Relaxed structures: P21/m V2O5(001) on Cmcm Al2TiO5(010)

3 cells of V2O5(001) on 2 of Al2TiO5(010), with [010] along [100]; the film is strained by +2.9% and +1.2% in the plane and −0.2% along its normal. The learned potential PET-MAD placed the film on the substrate, for up to three pairs of terminations. DFT then relaxed up to 6 Å on each side of the interface, with the rest of the substrate held and the rest of the film rigid, and the same atoms of each slab alone.

The interface (32 Al, 170 O, 16 Ti and 36 V atoms), relaxed in r2SCAN+rVV10:
254
Lattice="3.5901 0 0 0 19.2822 0 0 0 53.76" pbc="T T F"
O 3.589 0.972 7.034
O 3.586 3.851 7.03
O 3.589 10.613 7.034
O 3.586 13.492 7.03
Ti 3.589 2.413 8.055
Al 3.589 5.256 8.107
Al 0 9.207 8.111
Ti 3.589 12.054 8.055
Al 3.589 14.898 8.107
Al 0 18.848 8.111
O 1.794 5.519 8.301
O 1.795 8.951 8.305
O 1.794 15.16 8.301
O 1.795 18.592 8.305
O 3.589 7.234 8.756
O 3.589 16.875 8.756
O 1.794 2.412 8.992
O 1.794 12.053 8.992
O 3.589 0.617 9.617
O 3.589 4.205 9.614
Ti 1.794 7.231 9.575
O 3.589 10.258 9.617
O 3.589 13.846 9.614
Ti 1.794 16.872 9.575
Al 1.793 0.648 9.987
Al 1.793 4.171 9.986
Al 1.793 10.289 9.987
Al 1.793 13.812 9.986
O 1.794 5.931 10.848
O 1.793 8.529 10.85
O 1.794 15.572 10.848
O 1.793 18.17 10.85
O 1.794 1.138 11.722
O 1.794 3.681 11.721
O 1.794 10.779 11.722
O 1.794 13.322 11.721
Al 1.795 5.361 12.596
Al 1.795 9.101 12.596
Al 1.795 15.002 12.596
Al 1.795 18.742 12.596
Ti 1.795 2.41 13.012
O 0 5.46 13.033
O 0 9.002 13.033
Ti 1.795 12.051 13.012
O 0 15.1 13.033
O 0 18.643 13.033
O 1.795 7.231 13.474
O 1.795 16.872 13.474
O 0 2.41 13.762
O 0 12.051 13.762
O 1.795 0.639 14.203
O 1.795 4.182 14.203
Ti 0 7.231 14.224
O 1.795 10.28 14.203
O 1.795 13.823 14.203
Ti 0 16.872 14.224
Al 0 0.54 14.64
Al 0 4.28 14.64
Al 0 10.182 14.64
Al 0 13.921 14.64
O 0 5.948 15.535
O 0 8.514 15.535
O 0 15.589 15.535
O 0 18.155 15.535
O 0 1.127 16.365
O 0 3.693 16.365
O 0 10.768 16.365
O 0 13.334 16.365
Al 0 5.361 17.259
Al 0 9.101 17.259
Al 0 15.002 17.259
Al 0 18.742 17.259
Ti 0 2.41 17.675
O 1.795 5.46 17.696
O 1.795 9.002 17.696
Ti 0 12.051 17.675
O 1.795 15.1 17.696
O 1.795 18.643 17.696
O 0 7.231 18.138
O 0 16.872 18.138
O 1.795 2.41 18.425
O 1.795 12.051 18.425
O 0 0.639 18.867
O 0 4.182 18.867
Ti 1.795 7.231 18.888
O 0 10.28 18.867
O 0 13.823 18.867
Ti 1.795 16.872 18.888
Al 1.795 0.54 19.304
Al 1.795 4.28 19.304
Al 1.795 10.182 19.304
Al 1.795 13.921 19.304
O 1.779 5.959 20.182
O 1.783 8.504 20.184
O 1.803 15.596 20.192
O 1.797 18.152 20.183
O 1.789 1.131 21.039
O 1.795 13.342 21.046
O 1.773 3.713 21.05
O 1.781 10.756 21.051
Al 1.754 5.462 21.908
Al 1.763 9.016 21.907
Al 1.807 15.066 21.93
Al 1.794 18.672 21.913
Ti 1.767 2.41 22.331
O 3.55 5.447 22.28
O 3.559 9.017 22.288
Ti 1.786 12.061 22.338
O 0.012 15.049 22.343
O 0 18.711 22.297
O 1.786 16.88 22.841
O 1.745 7.238 22.902
O 3.561 2.439 23.142
O 3.581 12.01 23.131
O 1.787 0.7 23.573
O 1.747 4.141 23.58
O 1.763 10.326 23.581
O 1.819 13.777 23.596
Ti 3.571 16.87 23.742
Al 3.542 4.372 23.769
Ti 3.527 7.252 23.82
Al 3.559 10.111 23.771
Al 3.586 0.462 23.859
Al 0.027 14.021 23.94
O 3.453 5.784 24.836
O 3.482 8.701 24.849
O 3.452 18.258 24.819
O 3.547 15.538 24.885
O 0.447 13.299 25.813
O 0.68 0.964 26.028
O 1.443 7.204 26.113
O 0.795 11.289 27.284
O 0.855 17.837 27.3
O 0.987 4.914 27.374
V 0.653 13.095 27.386
V 0.793 0.359 27.494
V 1.125 6.747 27.558
O 2.54 13.204 27.976
O 0.8 15.172 27.969
O 2.622 0.415 28.083
O 0.884 2.34 28.208
O 2.82 6.798 28.201
O 0.908 8.743 28.186
V 0.793 16.669 28.612
V 0.883 10.266 28.716
V 0.899 3.868 28.754
O 2.629 10.603 29.117
O 2.629 16.966 29.066
O 2.728 4.183 29.196
O 0.783 12.586 29.555
O 0.835 19.041 29.637
O 0.971 6.165 29.752
V 2.583 12.886 30.043
V 2.649 0.068 30.081
V 2.705 6.5 30.158
O 2.601 14.403 30.605
O 2.673 1.568 30.673
O 2.685 8.042 30.697
O 0.84 9.963 30.735
O 0.833 16.333 30.68
O 0.925 3.524 30.765
V 2.708 3.611 31.337
V 2.643 9.989 31.322
V 2.643 16.418 31.309
O 2.606 11.842 31.423
O 2.628 18.23 31.433
O 2.752 5.417 31.534
O 2.662 3.2 32.838
O 2.662 9.628 32.838
O 2.662 16.055 32.838
O 0.869 0.666 32.859
O 0.869 7.093 32.859
O 0.869 13.521 32.859
O 0.867 4.945 34.273
O 0.867 11.372 34.273
O 0.867 17.8 34.273
V 0.868 0.312 34.395
V 0.868 6.739 34.395
V 0.868 13.167 34.395
O 2.663 0.426 35.005
O 0.868 2.385 35.013
O 2.663 6.854 35.005
O 0.868 8.812 35.013
O 2.663 13.281 35.005
O 0.868 15.24 35.013
V 0.864 3.848 35.669
V 0.864 10.275 35.669
V 0.864 16.703 35.669
O 2.663 4.143 36.086
O 2.663 10.57 36.086
O 2.663 16.998 36.086
O 0.867 6.185 36.586
O 0.867 12.612 36.586
O 0.867 19.04 36.586
V 2.665 0.056 37.008
V 2.665 6.484 37.008
V 2.665 12.911 37.008
O 2.663 1.517 37.667
O 0.868 3.478 37.672
O 2.663 7.944 37.667
O 0.868 9.905 37.672
O 2.663 14.372 37.667
O 0.868 16.333 37.672
V 2.663 3.595 38.282
V 2.663 10.022 38.282
V 2.663 16.45 38.282
O 2.662 5.389 38.406
O 2.662 11.817 38.406
O 2.662 18.244 38.406
O 0.869 0.704 39.839
O 2.662 3.239 39.818
O 0.869 7.132 39.839
O 2.662 9.666 39.818
O 0.869 13.559 39.839
O 2.662 16.093 39.818
O 0.867 4.983 41.252
O 0.867 11.411 41.252
O 0.867 17.838 41.252
V 0.868 0.347 41.363
V 0.868 6.775 41.363
V 0.868 13.202 41.363
O 2.658 0.451 41.969
O 0.862 2.38 42.046
O 2.658 6.879 41.969
O 0.862 8.807 42.046
O 2.658 13.306 41.969
O 0.862 15.234 42.046
V 0.856 3.882 42.63
V 0.856 10.31 42.63
V 0.856 16.737 42.63
O 2.658 4.206 43.023
O 2.658 10.633 43.023
O 2.658 17.061 43.023
O 0.861 6.25 43.586
O 0.861 12.677 43.586
O 0.861 19.105 43.586
V 2.651 0.14 43.99
V 2.651 6.567 43.99
V 2.651 12.995 43.99
O 2.654 1.64 44.583
O 0.866 3.578 44.634
O 2.654 8.068 44.583
O 0.866 10.006 44.634
O 2.654 14.495 44.583
O 0.866 16.433 44.634
V 2.669 3.68 45.244
V 2.669 10.108 45.244
V 2.669 16.535 45.244
O 2.659 5.485 45.38
O 2.659 11.912 45.38
O 2.659 18.339 45.38
O 2.672 3.263 46.744
O 2.672 9.691 46.744
O 2.672 16.118 46.744

The strained slab of P21/m V2O5(001) alone (90 O and 36 V atoms), relaxed in r2SCAN+rVV10:
126
Lattice="3.5901 0 0 0 19.2822 0 0 0 34.56" pbc="T T F"
O 0.846 0.763 6.89
O 0.846 7.19 6.89
O 0.847 13.618 6.89
O 0.846 4.945 8.244
O 0.848 11.372 8.244
O 0.847 17.8 8.245
V 0.847 0.346 8.391
V 0.846 6.774 8.39
V 0.847 13.201 8.39
O 2.641 0.421 8.987
O 2.641 6.848 8.987
O 2.642 13.276 8.987
O 0.846 2.366 9.06
O 0.846 8.793 9.059
O 0.847 15.221 9.059
V 0.846 3.883 9.631
V 0.846 10.31 9.631
V 0.847 16.738 9.631
O 2.641 4.197 10.063
O 2.642 10.625 10.063
O 2.642 17.052 10.063
O 0.846 6.2 10.582
O 0.847 12.627 10.582
O 0.846 19.055 10.582
V 2.639 0.097 11.012
V 2.644 6.524 11.012
V 2.641 12.952 11.012
O 2.64 1.615 11.576
O 2.642 8.042 11.576
O 2.642 14.47 11.576
O 0.846 3.552 11.661
O 0.848 9.979 11.661
O 0.847 16.407 11.661
V 2.641 3.63 12.254
V 2.643 10.057 12.254
V 2.643 16.485 12.254
O 2.64 5.449 12.394
O 2.643 11.877 12.394
O 2.642 18.304 12.394
O 0.849 0.719 13.792
O 2.642 3.253 13.77
O 0.849 7.146 13.792
O 2.642 9.68 13.77
O 0.849 13.573 13.792
O 2.642 16.108 13.77
O 0.847 4.998 15.205
O 0.847 11.425 15.205
O 0.847 17.852 15.205
V 0.848 0.365 15.327
V 0.848 6.792 15.327
V 0.848 13.219 15.327
O 2.643 0.479 15.937
O 0.848 2.438 15.945
O 2.643 6.906 15.937
O 0.848 8.865 15.945
O 2.643 13.334 15.937
O 0.848 15.292 15.945
V 0.844 3.901 16.601
V 0.844 10.328 16.601
V 0.844 16.756 16.601
O 2.643 4.196 17.018
O 2.643 10.623 17.018
O 2.643 17.05 17.018
O 0.847 6.238 17.518
O 0.847 12.665 17.518
O 0.847 19.092 17.518
V 2.645 0.109 17.94
V 2.645 6.536 17.94
V 2.645 12.964 17.94
O 2.643 1.57 18.599
O 0.848 3.53 18.604
O 2.643 7.997 18.599
O 0.848 9.958 18.604
O 2.643 14.425 18.599
O 0.848 16.385 18.604
V 2.643 3.647 19.214
V 2.643 10.075 19.214
V 2.643 16.502 19.214
O 2.642 5.442 19.338
O 2.642 11.869 19.338
O 2.642 18.297 19.338
O 2.642 3.291 20.75
O 2.642 9.719 20.75
O 2.642 16.146 20.75
O 0.849 0.757 20.771
O 0.849 7.184 20.771
O 0.849 13.612 20.771
O 0.847 5.036 22.184
O 0.847 11.463 22.184
O 0.847 17.891 22.184
V 0.848 0.4 22.295
V 0.848 6.827 22.295
V 0.848 13.255 22.295
O 2.638 0.504 22.901
O 2.638 6.931 22.901
O 2.638 13.359 22.901
O 0.842 2.432 22.978
O 0.842 8.86 22.978
O 0.842 15.287 22.978
V 0.836 3.935 23.562
V 0.836 10.362 23.562
V 0.836 16.79 23.562
O 2.638 4.258 23.955
O 2.638 10.686 23.955
O 2.638 17.113 23.955
O 0.841 6.302 24.518
O 0.841 12.73 24.518
O 0.841 19.157 24.518
V 2.631 0.193 24.922
V 2.631 6.62 24.922
V 2.631 13.047 24.922
O 2.634 1.693 25.515
O 2.634 8.12 25.515
O 2.634 14.548 25.515
O 0.846 3.631 25.566
O 0.846 10.059 25.566
O 0.846 16.486 25.566
V 2.649 3.733 26.176
V 2.649 10.16 26.176
V 2.649 16.588 26.176
O 2.639 5.537 26.312
O 2.639 11.965 26.312
O 2.639 18.392 26.312
O 2.652 3.316 27.676
O 2.652 9.743 27.676
O 2.652 16.171 27.676
